Relaxed structures: Fd-3m ZnGa2O4(111) on 6H SiC(0001)A

2 cells of ZnGa2O4(111) on 8 of SiC(0001)A, with [1-10] along [11-20]; the film is strained by +4.5% and +4.5% in the plane and −2.8% along its normal. The learned potential PET-MAD placed the film on the substrate, for up to three pairs of terminations. DFT then relaxed up to 6 Å on each side of the interface, with the rest of the substrate held and the rest of the film rigid, and the same atoms of each slab alone.

The interface (72 C, 32 Ga, 64 O, 72 Si and 16 Zn atoms), relaxed in r2SCAN+rVV10:
256
Lattice="6.1485 0 0 0 10.6495 0 0 0 53.76" pbc="T T F"
Si 3.073 3.55 6.68
Si 6.147 8.874 6.68
C 1.63 2.719 7.6
C 4.513 2.717 7.598
C 3.071 5.217 7.596
C 1.438 8.042 7.598
C 4.704 8.043 7.6
C 6.145 10.542 7.596
C 3.07 0 7.737
C 6.144 5.325 7.737
Si 6.145 1.776 7.947
Si 3.071 7.101 7.947
Si 3.071 1.676 8.296
Si 1.448 4.488 8.295
Si 4.694 4.487 8.296
Si 6.146 7.001 8.296
Si 1.619 9.812 8.296
Si 4.522 9.813 8.295
C -0.001 1.775 10.001
C 3.074 7.099 10.001
C 3.073 1.785 10.175
C 1.544 4.433 10.173
C 4.599 4.431 10.174
C 6.147 7.11 10.175
C 1.525 9.756 10.174
C 4.619 9.757 10.173
Si 1.524 0.893 10.737
Si 4.623 0.894 10.737
Si 6.147 3.536 10.736
Si 1.549 6.219 10.737
Si 4.599 6.218 10.737
Si 3.073 8.861 10.736
Si 3.072 3.55 10.769
Si 6.146 8.874 10.769
C 1.537 0.887 12.633
C 4.611 0.887 12.633
C 0 3.55 12.633
C 3.074 3.55 12.633
C 1.537 6.212 12.633
C 4.611 6.212 12.633
C 0 8.875 12.633
C 3.074 8.875 12.633
Si 0 0 13.264
Si 3.074 0 13.264
Si 1.537 2.662 13.264
Si 4.611 2.662 13.264
Si 0 5.325 13.264
Si 3.074 5.325 13.264
Si 1.537 7.987 13.264
Si 4.611 7.987 13.264
C 0 0 15.155
C 3.074 0 15.155
C 1.537 2.662 15.155
C 4.611 2.662 15.155
C 0 5.325 15.155
C 3.074 5.325 15.155
C 1.537 7.987 15.155
C 4.611 7.987 15.155
Si 1.537 0.887 15.779
Si 4.611 0.887 15.779
Si 0 3.55 15.779
Si 3.074 3.55 15.779
Si 1.537 6.212 15.779
Si 4.611 6.212 15.779
Si 0 8.875 15.779
Si 3.074 8.875 15.779
C 1.537 0.887 17.665
C 4.611 0.887 17.665
C 0 3.55 17.665
C 3.074 3.55 17.665
C 1.537 6.212 17.665
C 4.611 6.212 17.665
C 0 8.875 17.665
C 3.074 8.875 17.665
Si 0 1.775 18.291
Si 3.074 1.775 18.291
Si 1.537 4.437 18.291
Si 4.611 4.437 18.291
Si 0 7.1 18.291
Si 3.074 7.1 18.291
Si 1.537 9.762 18.291
Si 4.611 9.762 18.291
C 0 1.775 20.176
C 3.074 1.775 20.176
C 1.537 4.437 20.176
C 4.611 4.437 20.176
C 0 7.1 20.176
C 3.074 7.1 20.176
C 1.537 9.762 20.176
C 4.611 9.762 20.176
Si 0 0 20.807
Si 3.074 0 20.807
Si 1.537 2.662 20.807
Si 4.611 2.662 20.807
Si 0 5.325 20.807
Si 3.074 5.325 20.807
Si 1.537 7.987 20.807
Si 4.611 7.987 20.807
C 0 0 22.698
C 3.074 0 22.698
C 1.537 2.662 22.698
C 4.611 2.662 22.698
C 0 5.325 22.698
C 3.074 5.325 22.698
C 1.537 7.987 22.698
C 4.611 7.987 22.698
Si 0 1.777 23.328
Si 3.074 1.778 23.315
Si 1.538 4.436 23.333
Si 4.61 4.436 23.333
Si 0 7.101 23.317
Si 3.074 7.098 23.325
Si 1.534 9.761 23.325
Si 4.614 9.761 23.325
C 0 1.776 25.219
C 3.074 1.78 25.175
C 1.54 4.431 25.22
C 4.609 4.432 25.22
C 0 7.102 25.183
C 3.074 7.098 25.211
C 1.532 9.764 25.224
C 4.617 9.764 25.224
Si 1.556 0.906 25.831
Si 4.593 0.906 25.831
Si 0 3.553 25.844
Si 1.53 6.207 25.841
Si 4.619 6.208 25.841
Si 0 8.856 25.848
Si 3.075 8.873 25.812
Si 3.075 3.539 25.877
C 1.611 0.934 27.707
C 4.538 0.934 27.707
C 3.075 3.442 27.734
C 0.001 3.549 27.748
C 1.461 6.244 27.689
C 4.689 6.244 27.689
C 3.075 8.882 27.717
C 0.001 8.806 27.797
Ga 0.001 0.059 28.221
Si 1.568 7.932 28.243
Si 4.582 7.932 28.243
Si 3.075 0.024 28.278
Si 1.558 2.669 28.328
Si 4.592 2.669 28.328
Si 0.001 5.341 28.272
Zn 3.075 5.296 28.335
O 1.413 2.606 30.032
O 4.737 2.606 30.032
O 0.001 5.337 30.017
O 1.654 7.961 30.005
O 4.495 7.961 30.005
O 3.075 10.644 30.016
O 0.001 0.134 30.212
O 3.075 5.444 30.299
Zn 0.001 8.895 30.336
Ga 1.515 1 31.115
Ga 4.635 1 31.115
Ga 0.001 3.555 31.06
Ga 1.608 6.181 31.127
Ga 4.542 6.181 31.127
Ga 3.075 8.889 31.14
O 0.001 1.853 32.142
O 0.001 6.984 32.108
O 3.075 1.604 32.186
O 1.333 4.554 32.228
O 4.818 4.554 32.228
O 3.075 7.231 32.159
O 1.697 9.887 32.182
O 4.454 9.887 32.181
Zn 3.075 3.622 32.731
Zn 0.001 8.911 32.867
Ga 3.075 0.049 33.446
Ga 0.001 5.339 33.444
Zn 0 1.841 34.118
Zn 3.075 7.149 34.128
O 1.695 0.849 34.661
O 4.455 0.845 34.659
O 3.079 3.6 34.745
O 0.004 3.777 34.662
O 1.38 6.17 34.659
O 4.769 6.173 34.661
O 0.005 8.925 34.745
O 3.079 9.102 34.662
Ga 3.078 1.824 35.765
Ga 1.537 4.484 35.766
Ga 4.612 4.487 35.765
Ga 0.003 7.149 35.765
Ga 1.538 9.811 35.765
Ga 4.612 9.809 35.766
O 3.074 0.046 36.785
O 0 5.371 36.785
O 1.699 2.801 36.871
O 4.457 2.798 36.87
O 3.073 5.195 36.869
O 1.383 8.122 36.87
O 4.773 8.126 36.871
O 6.147 10.519 36.869
Zn 0.003 1.824 37.454
Zn 3.077 7.149 37.454
Ga 3.076 3.598 38.102
Ga 0.002 8.923 38.102
Zn 3.076 0.048 38.747
Zn 0.002 5.373 38.747
O 3.079 2.002 39.334
O 1.695 4.399 39.334
O 4.455 4.395 39.331
O 0.004 7.327 39.334
O 1.38 9.719 39.331
O 4.769 9.723 39.334
O 0.005 1.825 39.417
O 3.079 7.15 39.417
Ga 0.003 0.049 40.438
Ga 1.538 2.712 40.437
Ga 4.612 2.709 40.438
Ga 3.078 5.374 40.438
Ga 1.537 8.034 40.438
Ga 4.612 8.036 40.437
O 1.383 1.023 41.542
O 4.773 1.026 41.543
O 6.147 3.42 41.541
O 3.074 3.596 41.457
O 4.457 6.347 41.542
O 1.699 6.351 41.543
O 3.073 8.745 41.541
O 0 8.921 41.457
Zn 3.078 0.033 42.151
Zn 0.004 5.387 42.206
Ga 0.002 1.885 42.763
Ga 3.076 7.087 42.787
Zn 3.079 3.659 43.406
Zn 0.002 8.864 43.383
O 0.002 0.17 44.013
O 1.426 2.594 43.959
O 4.729 2.593 43.964
O 3.076 5.56 44.006
O 1.681 7.985 43.955
O 4.47 7.985 43.954
O 0.003 5.349 44.144
O 3.076 0.025 44.267
Ga 3.073 8.776 44.996
Ga 1.452 1.018 45.059
Ga 4.704 1.018 45.066
Ga 0.003 3.658 45.308
Ga 1.53 6.211 45.268
Ga 4.622 6.213 45.267
O 0.007 1.825 46.058
O 0.002 7.045 46.129
O 3.076 7.194 46.064
O 1.45 4.518 46.189
O 4.703 4.521 46.187
O 3.081 1.694 46.362
Zn 3.078 3.702 46.422
O 1.603 9.924 46.42
O 4.56 9.934 46.419
Zn 0.002 8.827 46.456
Ga 3.079 0.039 47.081

The strained slab of Fd-3m ZnGa2O4(111) alone (32 Ga, 64 O and 16 Zn atoms), relaxed in r2SCAN+rVV10:
112
Lattice="6.1485 0 0 0 10.6495 0 0 0 32" pbc="T T F"
Ga 0.002 1.823 7.017
O 0.006 0.172 7.75
O 1.473 2.591 7.68
O 4.671 2.579 7.675
Zn 3.077 3.671 7.658
Zn 0.004 8.823 7.71
O 1.625 7.994 7.927
O 4.531 7.994 7.926
O 3.074 0.036 8.04
O 0.004 5.315 8.028
O 3.078 5.457 7.974
Ga 1.551 6.292 8.841
Ga 4.606 6.292 8.839
Ga 3.079 8.854 8.806
Ga 1.627 0.844 9.044
Ga 4.521 0.847 9.043
Ga 0.007 3.739 9.108
O 0 1.844 9.842
O 3.078 7.158 9.958
O 3.075 1.697 10.087
O 1.4 4.536 10.145
O 4.759 4.533 10.145
O 0.003 6.949 10.098
O 1.657 9.919 10.143
O 4.496 9.92 10.141
Zn 3.078 3.651 10.72
Zn 0.002 8.853 10.7
Ga 0.002 5.426 11.322
Ga 3.076 10.631 11.346
Zn 3.076 7.128 11.901
Zn 0.002 1.831 11.957
O 1.696 0.842 12.56
O 4.455 0.838 12.558
O 3.08 3.593 12.644
O 0.005 3.77 12.561
O 1.381 6.163 12.558
O 4.77 6.167 12.56
O 0.006 8.918 12.644
O 3.08 9.095 12.561
Ga 3.079 1.817 13.664
Ga 1.538 4.478 13.665
Ga 4.613 4.48 13.664
Ga 0.004 7.142 13.664
Ga 1.539 9.804 13.664
Ga 4.613 9.802 13.665
O 3.075 0.039 14.684
O 0.001 5.364 14.684
O 1.7 2.794 14.77
O 4.458 2.791 14.769
O 3.074 5.188 14.768
O 1.384 8.116 14.769
O 4.774 8.119 14.77
O 0 10.512 14.768
Zn 0.004 1.817 15.353
Zn 3.078 7.142 15.353
Ga 3.077 3.591 16.001
Ga 0.003 8.916 16.001
Zn 3.077 0.041 16.646
Zn 0.003 5.366 16.646
O 3.08 1.995 17.233
O 1.696 4.392 17.233
O 4.455 4.388 17.23
O 0.005 7.32 17.233
O 1.381 9.713 17.23
O 4.77 9.716 17.233
O 0.006 1.818 17.316
O 3.08 7.143 17.316
Ga 0.004 0.042 18.337
Ga 1.539 2.705 18.336
Ga 4.613 2.703 18.337
Ga 3.079 5.367 18.337
Ga 1.538 8.027 18.337
Ga 4.613 8.03 18.336
O 1.384 1.016 19.441
O 4.774 1.02 19.442
O 0 3.413 19.441
O 3.075 3.589 19.356
O 1.7 6.344 19.442
O 4.458 6.34 19.441
O 3.074 8.738 19.441
O 0.001 8.914 19.356
Zn 3.079 0.026 20.05
Zn 0.004 5.38 20.105
Ga 0.003 1.878 20.662
Ga 3.078 7.08 20.686
Zn 3.08 3.652 21.305
Zn 0.003 8.857 21.282
O 0.003 0.163 21.912
O 1.427 2.587 21.858
O 4.73 2.586 21.863
O 3.077 5.553 21.905
O 1.682 7.978 21.854
O 4.471 7.978 21.853
O 0.004 5.343 22.043
O 3.077 0.019 22.166
Ga 3.074 8.769 22.895
Ga 1.453 1.011 22.958
Ga 4.705 1.011 22.965
Ga 0.004 3.651 23.207
Ga 1.531 6.205 23.166
Ga 4.623 6.207 23.166
O 0.008 1.818 23.957
O 0.003 7.038 24.028
O 3.077 7.187 23.963
O 1.451 4.511 24.088
O 4.704 4.514 24.086
O 3.082 1.687 24.261
Zn 3.079 3.696 24.322
O 1.604 9.917 24.319
O 4.561 9.927 24.318
Zn 0.003 8.82 24.355
Ga 3.08 0.032 24.98

The interface (72 C, 32 Ga, 64 O, 72 Si and 16 Zn atoms), relaxed in r2SCAN+rVV10:
256
Lattice="6.1485 0 0 0 10.6495 0 0 0 53.76" pbc="T T F"
Si 1.537 4.436 6.68
Si 4.611 9.761 6.68
C 4.613 0.781 7.604
C 0.095 3.606 7.607
C 2.977 3.601 7.602
C 1.539 6.105 7.604
C 3.17 8.93 7.607
C 6.051 8.926 7.602
C 1.538 0.886 7.729
C 4.612 6.211 7.729
Si 4.611 2.663 7.955
Si 1.537 7.988 7.955
Si 0.089 0.048 8.298
Si 2.987 0.052 8.298
Si 1.537 2.557 8.301
Si 3.163 5.373 8.298
Si 6.061 5.377 8.298
Si 4.611 7.882 8.301
C 4.616 2.662 10.006
C 1.542 7.987 10.006
C 1.539 2.667 10.181
C 0.008 5.324 10.176
C 3.074 5.32 10.178
C 4.613 7.992 10.181
C 3.083 10.648 10.176
C 6.148 10.645 10.178
Si 4.615 0.898 10.733
Si 3.088 3.541 10.734
Si 6.14 3.546 10.732
Si 1.541 6.223 10.733
Si 0.014 8.866 10.734
Si 3.066 8.87 10.732
Si 1.54 0.885 10.763
Si 4.615 6.21 10.763
C 1.537 0.887 12.632
C 4.611 0.887 12.632
C 0 3.55 12.632
C 3.074 3.55 12.632
C 1.537 6.212 12.632
C 4.611 6.212 12.632
C 0 8.875 12.632
C 3.074 8.875 12.632
Si 0 1.775 13.258
Si 3.074 1.775 13.258
Si 1.537 4.437 13.258
Si 4.611 4.437 13.258
Si 0 7.1 13.258
Si 3.074 7.1 13.258
Si 1.537 9.762 13.258
Si 4.611 9.762 13.258
C 0 1.775 15.143
C 3.074 1.775 15.143
C 1.537 4.437 15.143
C 4.611 4.437 15.143
C 0 7.1 15.143
C 3.074 7.1 15.143
C 1.537 9.762 15.143
C 4.611 9.762 15.143
Si 0 0 15.774
Si 3.074 0 15.774
Si 1.537 2.662 15.774
Si 4.611 2.662 15.774
Si 0 5.325 15.774
Si 3.074 5.325 15.774
Si 1.537 7.987 15.774
Si 4.611 7.987 15.774
C 0 0 17.665
C 3.074 0 17.665
C 1.537 2.662 17.665
C 4.611 2.662 17.665
C 0 5.325 17.665
C 3.074 5.325 17.665
C 1.537 7.987 17.665
C 4.611 7.987 17.665
Si 0 1.775 18.29
Si 3.074 1.775 18.29
Si 1.537 4.437 18.29
Si 4.611 4.437 18.29
Si 0 7.1 18.29
Si 3.074 7.1 18.29
Si 1.537 9.762 18.29
Si 4.611 9.762 18.29
C 0 1.775 20.175
C 3.074 1.775 20.175
C 1.537 4.437 20.175
C 4.611 4.437 20.175
C 0 7.1 20.175
C 3.074 7.1 20.175
C 1.537 9.762 20.175
C 4.611 9.762 20.175
Si 1.537 0.887 20.801
Si 4.611 0.887 20.801
Si 0 3.55 20.801
Si 3.074 3.55 20.801
Si 1.537 6.212 20.801
Si 4.611 6.212 20.801
Si 0 8.875 20.801
Si 3.074 8.875 20.801
C 1.537 0.887 22.686
C 4.611 0.887 22.686
C 0 3.55 22.686
C 3.074 3.55 22.686
C 1.537 6.212 22.686
C 4.611 6.212 22.686
C 0 8.875 22.686
C 3.074 8.875 22.686
Si 3.078 -0.001 23.32
Si 6.145 -0.001 23.32
Si 1.537 2.666 23.32
Si 4.611 2.661 23.313
Si 0.002 5.327 23.326
Si 3.072 5.327 23.326
Si 1.537 7.984 23.309
Si 4.611 7.985 23.322
C 1.537 2.665 25.212
C 4.612 2.66 25.184
C 0.003 5.332 25.22
C 3.071 5.332 25.22
C 1.537 7.983 25.175
C 4.612 7.987 25.22
C 3.08 10.647 25.225
C 6.143 10.647 25.225
Si 1.537 0.889 25.808
Si 4.612 0.906 25.846
Si 3.081 3.556 25.839
Si 6.142 3.556 25.839
Si 4.611 6.21 25.842
Si 0.018 8.857 25.829
Si 3.056 8.857 25.829
Si 1.537 6.224 25.877
C 1.537 0.881 27.715
C 3.151 3.52 27.688
C 6.072 3.52 27.688
C 4.612 6.215 27.746
C 1.537 6.321 27.733
C 0.074 8.829 27.705
C 3.001 8.829 27.705
C 4.612 0.958 27.794
Si 0.03 1.831 28.241
Si 3.044 1.831 28.241
Ga 4.612 9.704 28.22
Si 4.612 4.423 28.271
Zn 1.537 4.468 28.336
Si 0.02 7.094 28.328
Si 3.054 7.094 28.328
Si 1.537 9.739 28.276
O 0.117 1.802 30.004
O 2.958 1.802 30.004
O 4.612 4.427 30.016
O 3.199 7.158 30.032
O 6.024 7.158 30.032
O 1.537 9.77 30.014
O 4.612 9.63 30.211
Zn 4.612 0.868 30.334
O 1.538 4.32 30.298
Ga 1.537 0.875 31.138
Ga 0.07 3.582 31.126
Ga 3.005 3.582 31.126
Ga 4.612 6.209 31.059
Ga 3.097 8.764 31.114
Ga 6.126 8.764 31.114
O 4.612 2.78 32.107
O 4.612 7.911 32.141
O 1.537 2.533 32.158
O 3.28 5.209 32.227
O 5.943 5.21 32.226
O 1.537 8.16 32.185
O 0.159 10.526 32.181
O 2.916 10.527 32.18
Zn 1.537 6.142 32.73
Zn 4.611 0.853 32.865
Ga 4.612 4.425 33.442
Ga 1.537 9.715 33.445
Zn 1.537 2.615 34.126
Zn 4.611 7.923 34.117
O 1.541 0.662 34.661
O 4.615 0.839 34.743
O 3.231 3.591 34.66
O 5.991 3.594 34.658
O 4.615 5.987 34.661
O 1.541 6.164 34.743
O 0.157 8.915 34.66
O 2.917 8.919 34.658
Ga 4.614 2.615 35.764
Ga 0 5.28 35.765
Ga 3.074 5.277 35.764
Ga 1.54 7.94 35.764
Ga 0 10.602 35.764
Ga 3.074 10.604 35.765
O 4.611 4.393 36.784
O 1.536 9.718 36.784
O 3.235 1.638 36.87
O 5.994 1.642 36.869
O 1.535 4.569 36.868
O 0.161 6.963 36.87
O 2.919 6.966 36.869
O 4.61 9.894 36.868
Zn 1.539 2.615 37.453
Zn 4.613 7.94 37.453
Ga 4.613 0.841 38.1
Ga 1.538 6.166 38.1
Zn 4.613 4.391 38.746
Zn 1.538 9.716 38.746
O 3.231 0.041 39.333
O 5.991 0.045 39.33
O 4.615 2.437 39.333
O 0.157 5.365 39.333
O 2.917 5.369 39.33
O 1.541 7.762 39.333
O 1.541 2.614 39.416
O 4.615 7.939 39.416
Ga 0 1.73 40.437
Ga 3.074 1.728 40.436
Ga 1.54 4.39 40.436
Ga 0 7.052 40.436
Ga 3.074 7.054 40.437
Ga 4.614 9.715 40.436
O 4.611 0.843 41.456
O 1.535 1.02 41.54
O 0.161 3.413 41.542
O 2.919 3.417 41.541
O 1.536 6.168 41.456
O 4.61 6.344 41.54
O 3.235 8.738 41.542
O 5.994 8.741 41.541
Zn 4.614 4.377 42.205
Zn 1.54 9.731 42.15
Ga 1.539 2.677 42.786
Ga 4.613 7.88 42.762
Zn 4.613 0.9 43.382
Zn 1.541 6.105 43.404
O 0.143 1.779 43.953
O 2.932 1.779 43.952
O 1.538 4.204 44.005
O 3.191 7.171 43.963
O 6.037 7.17 43.958
O 4.613 9.594 44.012
O 4.614 4.415 44.143
O 1.538 9.739 44.266
Ga 1.535 0.988 44.995
Ga 3.167 8.746 45.065
Ga 6.063 8.746 45.058
Ga 3.084 3.551 45.266
Ga 6.14 3.553 45.266
Ga 4.613 6.106 45.307
O 1.538 2.57 46.063
O 4.613 2.719 46.128
O 4.618 7.939 46.057
O 3.165 5.243 46.186
O 6.061 5.246 46.188
Zn 1.54 6.061 46.421
O 1.543 8.07 46.361
O 0.065 10.489 46.418
O 3.022 10.48 46.418
Zn 4.612 0.937 46.454
Ga 1.541 9.725 47.08

The interface (72 C, 32 Ga, 64 O, 72 Si and 16 Zn atoms), relaxed in r2SCAN+rVV10:
256
Lattice="6.1485 0 0 0 10.6495 0 0 0 53.76" pbc="T T F"
Si 3.073 5.323 6.675
Si 6.148 10.647 6.675
C 6.147 1.666 7.597
C 1.631 4.492 7.6
C 4.514 4.489 7.599
C 3.072 6.99 7.597
C 1.44 9.814 7.599
C 4.705 9.817 7.6
C 3.07 1.773 7.737
C 6.145 7.097 7.737
Si 6.147 3.549 7.946
Si 3.073 8.873 7.946
Si 1.619 0.934 8.294
Si 4.523 0.938 8.293
Si 3.071 3.45 8.294
Si 1.449 6.262 8.293
Si 4.694 6.259 8.294
Si 6.146 8.775 8.294
C 0 3.549 9.999
C 3.074 8.874 9.999
C 1.526 0.88 10.171
C 4.622 0.88 10.171
C 3.074 3.559 10.173
C 1.547 6.205 10.171
C 4.6 6.205 10.171
C 0 8.884 10.173
Si 1.525 2.667 10.74
Si 4.624 2.668 10.74
Si 0 5.311 10.74
Si 1.549 7.992 10.74
Si 4.6 7.992 10.74
Si 3.074 10.635 10.74
Si 3.074 5.323 10.774
Si 0 10.648 10.774
C 0 0 12.642
C 3.074 0 12.642
C 1.537 2.662 12.642
C 4.611 2.662 12.642
C 0 5.325 12.642
C 3.074 5.325 12.642
C 1.537 7.987 12.642
C 4.611 7.987 12.642
Si 1.537 0.887 13.266
Si 4.611 0.887 13.266
Si 0 3.55 13.266
Si 3.074 3.55 13.266
Si 1.537 6.212 13.266
Si 4.611 6.212 13.266
Si 0 8.875 13.266
Si 3.074 8.875 13.266
C 1.537 0.887 15.152
C 4.611 0.887 15.152
C 0 3.55 15.152
C 3.074 3.55 15.152
C 1.537 6.212 15.152
C 4.611 6.212 15.152
C 0 8.875 15.152
C 3.074 8.875 15.152
Si 0 1.775 15.778
Si 3.074 1.775 15.778
Si 1.537 4.437 15.778
Si 4.611 4.437 15.778
Si 0 7.1 15.778
Si 3.074 7.1 15.778
Si 1.537 9.762 15.778
Si 4.611 9.762 15.778
C 0 1.775 17.663
C 3.074 1.775 17.663
C 1.537 4.437 17.663
C 4.611 4.437 17.663
C 0 7.1 17.663
C 3.074 7.1 17.663
C 1.537 9.762 17.663
C 4.611 9.762 17.663
Si 0 0 18.294
Si 3.074 0 18.294
Si 1.537 2.662 18.294
Si 4.611 2.662 18.294
Si 0 5.325 18.294
Si 3.074 5.325 18.294
Si 1.537 7.987 18.294
Si 4.611 7.987 18.294
C 0 0 20.185
C 3.074 0 20.185
C 1.537 2.662 20.185
C 4.611 2.662 20.185
C 0 5.325 20.185
C 3.074 5.325 20.185
C 1.537 7.987 20.185
C 4.611 7.987 20.185
Si 0 1.775 20.809
Si 3.074 1.775 20.809
Si 1.537 4.437 20.809
Si 4.611 4.437 20.809
Si 0 7.1 20.809
Si 3.074 7.1 20.809
Si 1.537 9.762 20.809
Si 4.611 9.762 20.809
C 0 1.775 22.695
C 3.074 1.775 22.695
C 1.537 4.437 22.695
C 4.611 4.437 22.695
C 0 7.1 22.695
C 3.074 7.1 22.695
C 1.537 9.762 22.695
C 4.611 9.762 22.695
Si 1.534 0.887 23.318
Si 4.614 0.887 23.328
Si 0.001 3.553 23.318
Si 3.073 3.554 23.319
Si 1.539 6.211 23.334
Si 4.611 6.213 23.324
Si 3.075 8.87 23.315
Si 6.148 8.873 23.323
C 1.532 0.889 25.21
C 4.614 0.889 25.23
C 0.003 3.555 25.196
C 3.072 3.555 25.197
C 1.541 6.208 25.221
C 4.612 6.213 25.202
C -0.001 8.873 25.214
C 3.076 8.868 25.191
Si 1.538 2.676 25.815
Si 4.61 2.688 25.835
Si 4.606 7.978 25.822
Si 3.065 10.633 25.82
Si 3.083 5.325 25.878
Si 6.146 5.329 25.865
Si 1.544 7.979 25.855
Si 0.006 10.64 25.853
C 1.538 2.676 27.729
C 4.61 2.747 27.711
C 3.168 5.277 27.74
C 6.075 5.287 27.717
C 4.604 7.986 27.735
C 1.553 8.065 27.703
C 3.013 10.601 27.695
C 0.063 10.609 27.797
Si 1.578 0.899 28.239
Ga 4.571 0.919 28.221
Si 3.088 3.575 28.32
Si 6.133 3.583 28.272
Si 4.621 6.196 28.333
Si 0.03 8.811 28.251
Si 3.049 8.867 28.281
Zn 1.557 6.203 28.396
O 1.628 0.952 30.003
O 3.053 3.397 30.023
O 6.138 3.534 30.016
O 4.708 6.307 30.039
O 6.123 8.775 30.016
O 3.08 8.903 30.023
O 4.484 0.962 30.207
Zn 6.121 0.018 30.351
O 1.442 6.257 30.353
Ga 4.532 2.716 31.104
Ga 1.554 2.755 31.105
Ga 6.117 5.409 31.104
Ga 4.544 7.926 31.101
Ga 3.051 0.059 31.152
Ga 1.464 7.909 31.165
O 2.989 1.817 32.132
O 1.624 9.71 32.137
O 6.121 1.968 32.164
O 1.319 4.324 32.242
O 4.75 4.365 32.176
O 6.013 7.194 32.179
O 4.41 9.704 32.193
O 3.044 7.361 32.254
Zn 3.006 5.358 32.739
Zn 6.083 0.05 32.876
Ga 6.101 3.585 33.444
Ga 3.038 8.9 33.462
Zn 3.008 1.83 34.122
Zn 6.079 7.131 34.141
O 1.322 2.79 34.666
O 4.711 2.786 34.669
O 6.095 5.182 34.669
O 1.636 8.111 34.669
O 4.396 8.115 34.666
O 3.021 10.507 34.669
O 6.095 0.035 34.752
O 3.021 5.359 34.752
Ga 6.094 1.811 35.773
Ga 1.479 4.475 35.773
Ga 4.554 4.473 35.772
Ga 3.019 7.135 35.773
Ga 1.48 9.798 35.772
Ga 4.554 9.8 35.773
O 6.09 3.588 36.792
O 3.016 8.913 36.792
O 1.325 0.837 36.877
O 4.715 0.833 36.878
O 3.015 3.765 36.876
O 1.641 6.158 36.878
O 4.399 6.162 36.877
O 6.089 9.089 36.876
Zn 3.019 1.811 37.461
Zn 6.093 7.135 37.461
Ga 6.093 0.036 38.109
Ga 3.018 5.361 38.109
Zn 6.092 3.586 38.754
Zn 3.018 8.911 38.754
O 6.095 1.633 39.342
O 1.636 4.561 39.341
O 4.396 4.565 39.339
O 3.021 6.957 39.342
O 1.322 9.889 39.339
O 4.711 9.886 39.341
O 3.021 1.81 39.424
O 6.095 7.134 39.424
Ga 1.479 0.925 40.446
Ga 4.554 0.923 40.444
Ga 3.019 3.585 40.445
Ga 1.48 6.248 40.444
Ga 4.554 6.25 40.446
Ga 6.094 8.91 40.445
O 6.09 0.038 41.464
O 3.015 0.215 41.549
O 4.399 2.612 41.549
O 3.016 5.363 41.464
O 6.089 5.54 41.549
O 1.325 7.937 41.549
O 1.641 2.608 41.55
O 4.715 7.933 41.55
Zn 6.094 3.601 42.159
Zn 3.02 8.897 42.213
Ga 3.018 1.75 42.77
Ga 6.093 7.197 42.794
Zn 3.018 5.42 43.391
Zn 6.095 10.625 43.413
O 1.597 1.042 43.971
O 4.443 1.041 43.966
O 3.018 3.465 44.02
O 1.337 6.299 43.961
O 4.697 6.299 43.962
O 6.092 8.724 44.014
O 3.019 8.935 44.152
O 6.092 3.609 44.275
Ga 6.089 5.508 45.004
Ga 1.572 2.617 45.074
Ga 4.469 2.616 45.066
Ga 1.49 8.071 45.274
Ga 4.546 8.073 45.275
Ga 3.019 10.626 45.315
O 3.023 1.81 46.066
O 6.092 7.09 46.072
O 3.018 7.239 46.136
O 1.571 9.764 46.194
O 4.466 9.766 46.196
O 6.097 1.941 46.369
O 1.428 4.351 46.426
O 4.619 4.36 46.427
Zn 6.095 10.582 46.43
Zn 3.018 5.457 46.463
Ga 6.095 3.596 47.089
